Relaxed structures: amorphous SiO2/HfO2 with an oxide layer of 50% Al and 50% Th

Each slab has the added oxide between SiO2 below and HfO2 above. Learned potentials melted, quenched and relaxed it. DFT then relaxed only its middle, for up to 12 steps.

A slab (Al4Hf24O110Si24Th4), relaxed in r2SCAN:
166
Lattice="10.5 0 0 0 10.5 0 0 0 30" pbc="T T F"
O 4.485 0.013 5.168
O 4.401 7.62 5.231
O 4.502 2.638 5.715
O 2.312 8.982 5.809
Si 3.951 9.093 5.767
O 3.802 5.15 5.91
Si 5.057 1.201 6.165
O 6.688 1.162 6.33
O 2.048 3.235 6.543
Si 4.222 6.594 6.512
Si 3.596 3.694 6.559
O 0.42 6.954 6.945
Si 1.615 8.083 7.018
O 8.996 0.065 7.217
O 10.227 4.294 7.168
O 4.698 9.013 7.231
O 5.656 6.439 7.254
O 8.428 6.353 7.444
O 2.917 7.122 7.426
Si 7.608 0.792 7.646
Si 0.862 3.185 7.643
O 4.47 0.941 7.683
Si 9.959 5.845 7.684
O 0.477 1.61 7.826
O 0.916 9.347 7.819
Si 10.395 0.1 8.08
O 4.059 3.789 8.106
Si 6.963 6.134 8.146
O 6.933 4.547 8.437
Si 5.059 10.08 8.379
O 8.03 2.126 8.518
O 6.671 10.283 8.545
O 1.39 3.783 9.07
Si 7.27 3.261 9.402
O 9.859 6.135 9.384
O 7.204 6.919 9.538
O 10.091 0.075 9.641
Si 4.356 3.49 9.656
O 5.775 2.753 9.827
O 4.568 9.574 9.834
Si 8.693 6.93 10.253
O 4.438 4.987 10.366
O 3.185 2.68 10.456
Si 1.63 3.219 10.54
O 8.993 8.496 10.475
O 8.231 3.426 10.675
O 0.456 2.23 10.886
Si 9.588 9.902 10.996
Si 4.339 10.004 11.4
O 2.736 10.134 11.419
O 1.637 4.546 11.494
Al 9.349 2.395 11.553
O 8.713 0.616 11.732
O 5.268 0.757 11.763
Si 4.841 5.471 11.824
O 8.351 6.354 11.789
O 5.706 6.832 11.89
O 0.266 9.507 12.031
O 5.678 4.369 12.613
Si 7.175 7.125 12.637
Si 1.644 10.113 12.588
O 4.728 9.063 12.746
O 3.489 5.891 12.757
O 7.537 8.68 12.762
Si 1.918 5.277 12.868
O 1.424 1.136 13.08
O 9.869 3.182 13.065
O 0.903 6.536 13.119
Th 6.745 0.182 13.281
O 7.098 2.309 13.322
Si 6.255 3.547 13.875
O 2.147 9.228 13.857
O 1.881 4.253 14.12
O 6.721 6.674 14.148
Al 9.165 4.188 14.259
Th 4.517 7.516 14.399
Hf 1.196 2.407 14.464
Si 0.321 6.917 14.617
O 7.464 4.323 14.7
O 5.018 3.277 14.839
O 9.683 5.765 14.865
O 10.123 8.309 15.164
O 8.265 0.487 15.3
O 1.844 6.994 15.378
O 2.717 1.537 15.452
O 9.75 3.067 15.534
O 0.227 0.851 15.614
O 5.379 0.674 15.764
Si 9.305 1.556 15.916
Al 4.337 2.084 15.863
O 6.694 8.541 15.918
O 3.901 8.877 16.046
Th 1.763 9.672 15.999
O 4.896 6.009 16.259
Th 7.386 5.935 16.517
Hf 8.563 9.19 16.475
Al 1.959 6.48 17.037
Hf 5.46 9.745 17.131
O 6.464 3.892 17.445
O 0.304 6.147 17.398
O 8.932 1.629 17.509
O 4.084 2.822 17.506
O 8.634 7.559 17.642
O 2.559 5.01 17.68
O 10.25 9.66 17.658
O 8.931 4.625 17.933
Hf 4.613 4.835 17.881
O 1.176 2.452 17.96
O 1.922 7.95 17.998
O 7.352 9.97 17.983
O 2.313 0.089 18.202
Hf 7.921 3.076 18.516
Hf 0.509 4.355 18.484
O 6.236 6.182 18.558
O 5.135 0.613 18.665
O 4.612 8.45 18.673
Hf 0.146 0.926 18.797
Hf 10.328 7.647 18.778
Hf 3.37 1.676 18.997
Hf 2.882 9.058 19.547
O 9.74 2.858 19.68
Hf 7.026 0.124 19.899
O 4.149 5.468 19.866
O 0.073 5.949 19.851
O 6.854 2.305 20.044
O 9.063 0.14 20.086
Hf 5.415 7.157 20.067
O 0.921 8.903 20.119
O 1.605 3.896 20.156
O 1.285 1.17 20.453
O 4.107 2.777 20.546
O 3.591 0.162 20.627
O 6.644 8.798 20.702
O 9.238 7.877 20.906
O 3.636 7.948 21.135
Hf 3.066 4.526 21.383
Hf 0.336 2.76 21.456
Hf 10.299 9.696 21.727
Hf 5.697 2.677 21.824
Hf 10.44 6.302 21.832
O 6.296 6.482 21.805
O 6.507 0.652 21.931
O 1.962 6.023 22.076
Hf 2.866 0.931 22.311
O 10.056 4.356 22.357
Hf 7.728 7.975 22.392
O 10.014 1.188 22.453
O 2.114 2.86 22.483
O 7.536 3.063 22.649
O 4.748 4.484 22.585
O 1.58 9.987 22.614
O 0.494 7.897 22.862
Hf 2.585 8.055 22.866
O 8.67 9.654 23.01
O 4.582 1.674 23.135
O 8.792 6.397 23.098
Hf 5.622 10.239 23.548
Hf 8.304 1.312 23.569
Hf 5.389 6.197 23.608
O 3.702 9.788 23.566
O 6.187 8.267 23.718
Hf 8.428 4.439 23.783
O 3.635 6.928 24.11
O 6.774 5.198 24.582
O 6.862 0.62 24.739
O 9.027 2.784 24.688

A slab (Al4Hf24O110Si24Th4), relaxed in r2SCAN:
166
Lattice="10.5 0 0 0 10.5 0 0 0 29" pbc="T T F"
O 0.985 2.749 5.216
O 1.237 5.369 5.343
O 4.037 5.784 5.414
O 2.121 0.061 5.59
O 10.129 0.573 5.591
O 2.299 7.861 5.568
O 9.185 4.072 5.798
Si 1.067 1.28 5.925
Si 0.334 4.105 5.913
O 6.572 4.59 5.902
Si 2.515 6.272 5.891
O 8.583 8.67 5.895
O 7.373 2.01 5.978
O 6.233 7.219 5.962
Si 5.492 5.781 6.228
Si 7.741 3.559 6.429
O 6.373 9.893 6.435
Si 1.964 9.177 6.465
Si 9.562 9.841 6.503
Si 7.108 8.425 6.594
Si 7.122 0.737 6.993
O 0.416 9.106 7.015
O 8.574 0.166 7.52
O 1.441 1.63 7.494
O 0.587 4.054 7.514
O 2.531 6.176 7.508
O 5.068 5.57 7.788
O 2.905 9.26 7.791
O 7.752 3.458 8.085
O 3.155 3.699 8.058
O 6.284 1.317 8.249
Si 1.657 3.068 8.23
O 7.347 8.009 8.154
Si 3.575 5.255 8.342
O 9.763 7.086 9.144
Si 6.918 2.499 9.154
Si 2.241 9.205 9.315
Si 8.271 7.729 9.451
O 1.884 7.629 9.551
O 0.875 9.999 9.575
O 1.485 3.082 9.839
O 3.723 5.742 9.841
O 7.945 1.672 10.059
O 5.848 3.165 10.214
Si 0.523 7.038 10.167
O 8.534 9.084 10.236
O 7.523 6.554 10.326
O 3.315 9.709 10.47
O 0.742 5.534 10.721
Al 10.093 9.672 10.709
O 9.667 3.383 10.785
Si 0.671 3.922 10.969
Si 9.004 1.974 11.2
Si 4.037 5.639 11.389
O 9.843 0.665 11.55
O 4.257 1.449 11.49
O 0.245 8.051 11.475
Si 4.959 2.9 11.594
O 3.816 4.061 11.714
Si 3.379 0.139 11.791
Si 7.151 6.207 11.836
O 5.539 6.004 11.946
O 3.086 6.647 12.167
O 1.892 0.52 12.344
O 1.127 3.663 12.487
O 8.269 2.26 12.625
O 7.849 4.917 12.616
O 7.708 7.324 12.88
O 5.717 3.077 13
O 4.009 9.843 13.088
Th 1.505 7.293 13.482
Al 7.286 3.46 13.595
Si 1.254 0.408 13.84
Al 8.758 1.187 13.958
O 8.23 10.06 13.966
O 10.488 1.38 14.138
O 10.337 5.935 14.191
Hf 8.428 6.217 14.338
O 1.081 9.384 14.294
O 5.93 8.689 14.391
O 2.536 5.446 14.541
Si 4.397 9.144 14.483
Th 1.409 3.57 14.646
O 2.326 1.208 14.835
O 3.547 7.795 14.765
O 7.826 2.328 14.955
Si 7.348 9.225 14.981
O 7.112 4.814 15.051
Th 4.644 5.628 15.155
O 8.033 7.812 15.561
O 4.193 9.953 15.912
O 4.148 3.724 15.965
O 10.464 3.753 16.171
Al 2.885 0.559 16.336
O 7.117 9.99 16.383
Th 7.549 3.098 17.066
O 4.368 6.394 17.189
O 2.109 9.873 17.431
O 2.701 1.824 17.535
O 5.64 1.928 17.674
O 9.412 1.957 17.746
O 2.078 7.335 17.725
O 9.483 7.328 17.727
Hf 3.853 8.417 17.711
Hf 7.798 8.632 17.716
O 9.486 9.839 17.709
O 2.2 4.329 17.856
O 5.866 8.067 17.941
Hf 4.12 3.452 18.004
O 6.055 4.575 18.005
Hf 0.3 3.512 18.143
Hf 0.554 8.662 18.166
O 8.934 4.502 18.263
O 4.143 10.085 18.99
Hf 5.596 6.242 19.052
Hf 9.279 0.694 19.243
Hf 2.306 5.903 19.22
O 7.465 10.023 19.217
Hf 2.366 0.731 19.267
Hf 5.846 0.792 19.291
Hf 9.371 6.111 19.307
O 4.047 4.886 19.514
O 0.671 2.11 19.647
O 0.531 4.928 19.596
O 7.532 7.038 19.591
O 3.911 7.439 19.628
O 0.656 10.088 19.591
O 7.54 2.034 19.688
O 4.021 2.095 19.741
O 0.532 7.414 19.776
O 2.285 0.952 21.367
O 5.794 0.955 21.365
O 9.295 0.955 21.361
O 2.283 6.204 21.369
O 5.792 6.209 21.365
O 9.29 6.208 21.371
O 2.288 3.476 21.567
O 5.79 3.48 21.557
O 9.289 3.482 21.559
O 2.298 8.729 21.564
O 5.797 8.732 21.555
O 9.3 8.73 21.564
Hf 7.542 2.364 21.846
Hf 0.536 2.362 21.85
Hf 4.04 2.364 21.852
Hf 0.547 7.612 21.857
Hf 4.047 7.615 21.851
Hf 7.546 7.615 21.851
Hf 5.792 4.949 22.946
Hf 5.799 10.197 22.947
Hf 9.3 10.2 22.948
Hf 2.288 4.947 22.952
Hf 9.289 4.948 22.952
Hf 2.298 10.197 22.953
O 0.541 0.986 23.322
O 4.043 0.988 23.32
O 7.551 0.988 23.316
O 0.541 6.237 23.329
O 4.039 6.239 23.318
O 7.538 6.24 23.324
O 0.535 3.795 23.379
O 4.043 3.799 23.377
O 7.538 3.798 23.375
O 0.551 9.045 23.384
O 4.053 9.047 23.379
O 7.546 9.048 23.377

A slab (Al4Hf24O110Si24Th4), relaxed in r2SCAN:
166
Lattice="10.5 0 0 0 10.5 0 0 0 29" pbc="T T F"
O 5.09 1.649 5.29
O 2.459 2.173 5.305
O 3.092 10.142 5.272
O 7.808 2.2 5.554
O 2.63 7.328 5.579
Si 3.602 1.123 5.775
O 6.095 4.151 5.816
O 10.441 2.784 5.869
O 9.418 0.23 6.033
Si 6.279 2.517 6.006
O 2.141 4.635 5.963
O 0.182 6.115 6.025
Si 3.26 8.761 6.122
Si 1.507 3.139 6.202
Si 9.194 1.832 6.331
O 4.846 8.746 6.346
Si 1.749 6.162 6.355
O 8.343 5.433 6.462
O 9.32 8.074 6.589
Si 6.777 5.261 6.806
O 6.265 6.781 6.762
O 7.219 9.412 6.884
Si 9.443 6.507 6.961
Si 8.832 9.543 6.985
Si 6.088 8.315 7.252
O 3.617 1.126 7.406
O 6.202 2.205 7.605
O 2.619 8.9 7.6
O 1.699 2.822 7.797
O 8.988 1.961 7.956
O 1.749 6.509 7.963
O 6.53 4.688 8.306
Si 3.077 2.262 8.433
O 4.138 3.494 8.533
O 9.324 9.931 8.484
O 9.465 6.393 8.592
Si 5.746 3.326 8.683
Si 2.61 7.685 8.675
O 5.972 8.357 8.885
O 3.969 6.852 8.988
Si 9.261 0.903 9.151
O 1.325 7.95 9.742
Si 10.408 7.037 9.849
O 2.919 1.681 9.902
Si 5.242 7.35 9.947
O 0.137 1.152 9.977
O 6.095 2.857 10.146
O 8.091 0.983 10.263
O 6.15 6.1 10.413
O 9.282 7.898 10.677
O 0.315 5.75 10.754
O 4.783 8.06 11.324
Si 3.204 1.31 11.418
O 8.419 4.834 11.409
Si 0.273 1.685 11.5
O 0.043 3.267 11.514
O 3.913 10.401 11.515
Si 7.003 5.595 11.71
Al 5.962 2.858 11.81
Si 10.013 4.774 11.76
Si 8.07 0.685 11.852
O 7.705 9.618 12.047
O 1.731 1.293 12.119
Si 8.491 8.171 12.063
O 4.205 2.396 12.195
O 9.616 0.951 12.418
O 7.419 6.994 12.441
Si 4.104 9.062 12.428
O 6.099 4.479 12.503
O 7.09 1.743 12.6
O 2.655 8.464 12.833
O 10.353 5.179 13.293
O 9.547 8.274 13.253
O 4.922 9.48 13.767
O 1.649 3.055 14.173
Al 1.812 8.595 14.313
Th 3.859 3.135 14.421
Al 9.443 9.379 14.539
O 0.654 9.88 14.64
O 5.498 1.421 15.021
Hf 0.778 4.718 14.953
O 2.963 5.186 15.028
O 8.379 0.171 15.09
O 9.629 3.077 15.219
O 1.202 7.126 15.185
O 5.786 4.013 15.398
Th 7.541 2.235 15.54
O 3.135 8.768 15.518
Th 0.676 1.477 15.62
Hf 4.713 10.169 15.703
O 3.028 1.447 15.814
O 9.205 8.424 16.007
Hf 3.278 6.825 16.216
Al 10.407 7.229 16.416
O 10.223 5.488 16.586
O 6.19 9.213 16.69
O 1.417 3.432 16.834
O 5.248 6.239 16.802
Si 5.668 4.668 16.864
O 9.63 0.792 17.207
Hf 8.106 9.741 17.24
O 7.113 4.287 17.517
O 7.105 1.113 17.571
O 2.181 6.064 17.617
O 4.428 0.617 17.717
O 4.432 3.965 17.7
Hf 3.028 2.136 17.874
O 3.732 8.21 17.902
O 0.44 7.871 17.967
O 1.489 1.003 18.214
O 7.99 7.902 18.311
Hf 0.608 4.722 18.374
Th 5.772 7.676 18.792
O 9.735 3.052 18.986
Hf 10.251 1 19.085
Hf 2.297 7.652 19.143
Hf 5.774 1.029 19.156
O 9.373 5.748 19.159
O 9.129 9.849 19.23
O 2.101 3.573 19.295
Hf 7.997 4.29 19.33
Hf 9.677 7.852 19.471
O 4.208 2.304 19.602
O 3.913 6.317 19.699
Hf 3.905 4.348 19.777
O 6.315 9.692 19.775
O 6.876 2.644 19.886
O 6.683 5.801 19.854
O 1.207 6.123 19.908
O 1.302 9.283 19.888
O 0.011 0.835 21.456
O 5.261 0.83 21.468
O 0.006 4.33 21.456
O 5.256 4.324 21.47
O 0.008 7.832 21.458
O 5.257 7.82 21.469
O 2.54 0.829 21.652
O 7.789 0.827 21.661
O 2.536 4.333 21.654
O 7.783 4.324 21.67
O 2.538 7.832 21.654
O 7.786 7.827 21.665
Hf 1.423 2.58 21.935
Hf 1.422 6.081 21.938
Hf 1.423 9.581 21.938
Hf 6.672 2.575 21.956
Hf 6.672 6.076 21.956
Hf 6.675 9.577 21.952
Hf 4.006 0.828 23.049
Hf 9.264 0.828 23.047
Hf 9.264 4.326 23.048
Hf 9.262 7.828 23.048
Hf 4.005 4.329 23.05
Hf 4.005 7.828 23.05
O 0.059 2.581 23.414
O 5.302 2.575 23.429
O 0.058 6.079 23.415
O 5.303 6.073 23.429
O 0.057 9.583 23.413
O 5.301 9.577 23.419
O 2.859 2.58 23.465
O 8.116 2.575 23.482
O 2.859 6.082 23.469
O 8.117 6.079 23.478
O 2.858 9.579 23.472
O 8.116 9.579 23.478

A slab (Al4Hf24O110Si24Th4), relaxed in r2SCAN:
166
Lattice="10.5 0 0 0 10.5 0 0 0 29" pbc="T T F"
O 4.387 8.602 5.172
O 2.157 7.042 5.312
O 7.006 9.18 5.337
O 1.742 9.541 5.39
O 4.971 0.527 5.582
O 9.665 8.575 5.599
Si 2.89 8.423 5.747
Si 5.517 9.542 5.888
O 5.868 2.868 6.026
O 10.315 5.756 5.991
O 10.125 0.453 6.119
O 2.182 4.626 6.051
O 7.888 6.806 6.095
O 8.047 4.34 6.196
Si 8.16 8.385 6.17
Si 0.329 9.527 6.209
O 3.144 2.26 6.334
Si 1.388 6 6.289
Si 4.702 1.822 6.493
O 0.4 2.81 6.51
Si 8.85 5.644 6.66
Si 1.938 3.24 6.814
Si 7.188 3.207 6.918
Si 9.874 1.693 7.091
O 8.286 2.009 7.073
O 3.113 8.473 7.364
O 5.635 9.435 7.502
O 0.643 9.047 7.747
O 1.496 6.551 7.82
O 8.072 8.752 7.765
O 4.987 1.571 8.085
O 8.966 5.626 8.283
Si 1.843 8.073 8.288
O 1.97 3.516 8.399
O 6.578 3.609 8.388
O 10.328 1.296 8.576
Si 6.776 9.222 8.629
Si 5.432 2.722 9.129
O 7.131 0.136 9.449
O 4.202 3.619 9.708
Si 2.58 3.581 9.819
O 1.738 10.412 9.828
Si 9.019 5.422 9.886
O 1.99 7.931 9.87
O 6.549 8.18 9.859
Si 0.727 1.163 9.985
O 8.017 4.23 10.404
O 10.473 4.969 10.449
O 5.779 2.016 10.526
O 1.875 2.304 10.48
O 8.7 6.834 10.533
O 2.431 4.825 10.841
Si 6.865 0.819 10.908
Si 2.072 9.205 10.89
Si 7.603 7.879 11.113
O 10.271 1.059 11.236
O 3.59 9.266 11.398
O 8.427 9.19 11.546
O 7.886 1.865 11.72
Si 1.03 5.084 11.668
Si 7.723 3.5 11.818
O 6.116 10.414 11.984
O 1.067 9.205 12.12
O 6.904 7.037 12.336
Al 4.457 10.375 12.293
O 6.285 3.978 12.478
O 0.854 6.405 12.57
Th 4.008 3.437 12.681
O 1.059 3.851 12.739
O 3.785 1.324 12.879
O 8.692 4.3 12.89
O 3.768 5.636 12.915
Th 9.806 10.224 12.974
Hf 7.058 5.687 13.748
Al 10.163 3.781 13.803
Si 0.733 6.647 14.203
Si 3.84 6.565 14.227
O 9.784 2.211 14.416
O 4.24 8.14 14.368
O 8.094 9.698 14.351
O 10.369 7.989 14.464
O 10.387 5.299 14.799
O 5.267 5.76 14.835
O 2.28 6.517 14.821
O 4.58 2.967 14.958
O 8.062 6.751 15.056
O 7.491 4.186 15.352
Al 3.623 9.129 15.68
O 1.984 9.446 15.747
Hf 8.752 8.616 15.779
O 4.511 0.278 15.893
Si 3.909 1.871 16.047
O 2.318 1.783 16.052
O 9.851 10.405 16.111
Th 8.831 1.873 16.411
Hf 5.707 4.229 16.393
Hf 8.926 5.474 16.527
O 6.834 0.941 16.919
Hf 1.268 0.244 16.999
O 9.862 7.13 17.041
O 6.905 8.605 16.988
O 9.901 3.806 17.12
Al 5.784 10.017 17.097
O 4.428 5.577 17.276
O 4.307 8.597 17.269
O 4.466 2.74 17.352
O 7.111 5.778 17.463
O 7.027 3.306 17.853
Hf 5.652 7.11 18.029
O 0.311 9.224 18.193
O 10.47 1.495 18.266
O 2.507 0.199 18.543
O 5.247 0.069 18.743
O 1.338 5.385 18.815
Hf 6.567 1.514 18.949
Hf 0.165 7.209 18.918
Hf 0.066 3.723 19.102
Th 3.552 4.344 19.129
O 9.212 5.502 19.058
O 8.178 0.423 19.192
Hf 3.575 9.311 19.331
Hf 7.372 4.638 19.399
O 5.587 5.562 19.506
Hf 9.934 10.273 19.567
O 5.199 8.067 19.716
O 1.852 2.991 19.796
O 8.729 3.047 19.843
O 1.986 8.033 19.776
O 9.195 8.262 19.841
O 5.43 2.921 19.882
O 0.115 4.219 21.448
O 3.616 4.22 21.45
O 7.118 4.216 21.449
O 0.124 9.47 21.444
O 3.623 9.465 21.445
O 7.117 9.469 21.447
O 0.116 1.694 21.642
O 3.619 1.692 21.635
O 7.114 1.691 21.64
O 0.113 6.942 21.643
O 3.617 6.94 21.645
O 7.121 6.938 21.637
Hf 1.867 2.809 21.928
Hf 5.366 2.811 21.93
Hf 8.865 2.809 21.93
Hf 1.866 8.056 21.928
Hf 5.37 8.057 21.929
Hf 8.866 8.059 21.928
Hf 0.118 0.221 23.028
Hf 3.619 0.221 23.026
Hf 7.116 0.223 23.031
Hf 0.112 5.471 23.033
Hf 3.614 5.471 23.035
Hf 7.117 5.473 23.032
O 1.864 4.175 23.404
O 5.364 4.179 23.405
O 8.864 4.179 23.404
O 1.871 9.425 23.399
O 5.37 9.428 23.401
O 8.871 9.432 23.396
O 1.871 1.367 23.451
O 5.364 1.372 23.458
O 8.865 1.371 23.457
O 1.86 6.617 23.457
O 5.369 6.62 23.456
O 8.863 6.623 23.463

A slab (Al4Hf24O110Si24Th4), relaxed in r2SCAN:
166
Lattice="10.5 0 0 0 10.5 0 0 0 29" pbc="T T F"
O 1.002 2.716 5.209
O 2.278 7.878 5.231
O 2.104 0.169 5.272
O 9.487 4.816 5.327
O 1.642 5.239 5.338
O 3.65 2.209 5.475
O 10.461 9.365 5.534
Si 2.14 1.703 5.824
Si 0.465 4.179 5.752
Si 1.547 9.244 5.813
O 4.192 6.049 5.917
Si 2.596 6.413 5.936
O 9.032 7.354 5.917
O 7.857 9.764 5.88
O 6.905 5.936 5.975
O 5.622 3.816 6.074
O 6.033 1.217 6.246
Si 8.516 5.862 6.188
Si 9.152 8.893 6.346
Si 4.952 2.414 6.422
Si 5.515 5.344 6.589
Si 6.982 0.121 6.949
O 0.287 3.91 7.342
O 1.738 9.137 7.417
O 2.01 1.713 7.46
O 2.138 6.531 7.491
O 8.753 5.523 7.752
O 6.092 9.52 7.778
O 8.085 0.843 7.932
O 4.447 2.524 7.973
O 9.304 9.105 7.981
O 5.449 5.414 8.225
O 3.814 0.083 8.34
Si 2.284 7.912 8.313
Si 9.769 4.477 8.442
Si 3.244 1.565 8.502
O 3.886 8.082 8.562
Si 4.805 9.402 8.749
O 9.208 3.102 9.008
Si 8.091 1.971 9.146
O 6.752 2.97 9.111
Si 10.323 9.163 9.275
Si 5.845 4.296 9.402
O 1.097 8.079 9.436
O 0.194 0.221 9.579
O 10.423 5.254 9.722
O 2.643 1.838 9.97
O 5.343 9.461 10.229
O 4.555 3.848 10.366
O 8.452 1.211 10.537
O 6.422 5.242 10.67
O 9.458 9.078 10.678
Si 9.705 0.225 11.027
Si 0.028 5.545 11.299
Si 2.268 1.323 11.45
Si 5.149 4.745 11.604
O 1.419 6.36 11.629
O 3.126 0.052 11.887
O 0.655 0.958 11.853
O 9.204 6.282 11.869
O 4.088 5.953 11.969
O 0.261 4.167 12.152
Th 4.714 8.97 12.208
O 2.455 2.646 12.431
O 7.068 8.123 12.375
O 9.158 0.013 12.698
Si 2.632 6.266 12.684
O 6.212 0.033 12.941
O 5.635 3.987 12.944
Si 8.135 6.981 12.874
Si 1.409 3.631 13.166
Al 7.763 9.573 13.305
O 2.925 7.655 13.412
O 7.266 5.849 13.626
O 2.271 4.991 13.715
Hf 0.34 0.43 13.946
O 8.894 7.978 13.916
Si 6.375 4.67 14.252
O 0.666 2.9 14.398
O 0.664 9.061 14.523
O 4.452 9.402 14.45
Al 5.623 0.205 14.609
O 2.198 0.442 14.768
O 7.228 10.03 15.084
O 7.308 3.688 15.195
Al 10.191 7.601 15.188
O 9.592 0.993 15.321
O 5.183 5.082 15.274
Hf 2.669 8.758 15.293
O 9.636 5.837 15.475
O 4.999 1.501 15.595
O 1.457 7.01 15.58
O 3.213 3.429 15.935
Th 9.635 3.832 16.015
Hf 2.776 5.455 16.066
O 3.874 7.259 16.248
Hf 2.905 1.484 16.268
O 9.329 8.682 16.459
Hf 8.408 0.082 16.561
Th 5.45 3.434 16.933
O 3.545 9.992 16.897
O 1.201 4.867 17.294
O 8.914 2.171 17.451
O 6.736 1.003 17.653
O 1.49 1.564 17.666
O 3.972 5.116 17.743
O 6.644 5.42 17.789
Hf 5.024 6.858 17.821
O 6.143 8.705 17.944
O 1.074 8.582 17.996
Al 9.873 8.472 18.108
O 4.088 1.901 18.214
Hf 4.984 10.465 18.24
O 8.846 9.919 18.66
O 9.447 4.544 18.921
O 8.841 7.307 19.012
O 3.826 7.63 19.105
Hf 0.843 5.049 19.202
Th 8.192 1.682 19.419
Hf 2.283 1.49 19.457
Hf 7.688 5.355 19.453
Hf 7.37 8.637 19.554
Hf 2.243 8.663 19.56
O 3.578 10.333 19.656
O 6.838 3.48 19.79
O 1.286 3.292 20.01
O 1.12 6.864 20.046
O 6.403 6.899 20.02
O 6.466 10.447 20.019
O 1.073 10.482 20.074
O 2.377 1.668 21.684
O 7.624 1.664 21.672
O 2.38 5.165 21.691
O 7.627 5.17 21.674
O 2.377 8.661 21.684
O 7.625 8.662 21.678
O 5.097 1.656 21.872
O 10.352 1.666 21.873
O 5.102 5.159 21.881
O 10.353 5.163 21.878
O 5.101 8.657 21.878
O 10.352 8.664 21.872
Hf 0.97 3.414 22.172
Hf 6.213 3.408 22.156
Hf 0.971 6.914 22.169
Hf 6.219 6.909 22.166
Hf 0.968 10.413 22.163
Hf 6.214 10.409 22.161
Hf 3.633 1.655 23.269
Hf 8.88 1.663 23.258
Hf 3.636 5.156 23.274
Hf 8.88 5.163 23.261
Hf 3.633 8.655 23.269
Hf 8.883 8.663 23.261
O 2.341 3.408 23.647
O 7.588 3.415 23.623
O 2.341 6.915 23.646
O 7.59 6.914 23.64
O 2.341 10.412 23.635
O 7.589 10.419 23.63
O 4.784 3.403 23.691
O 10.028 3.412 23.693
O 4.784 6.905 23.696
O 10.03 6.915 23.687
O 4.784 10.405 23.694
O 10.03 10.413 23.686
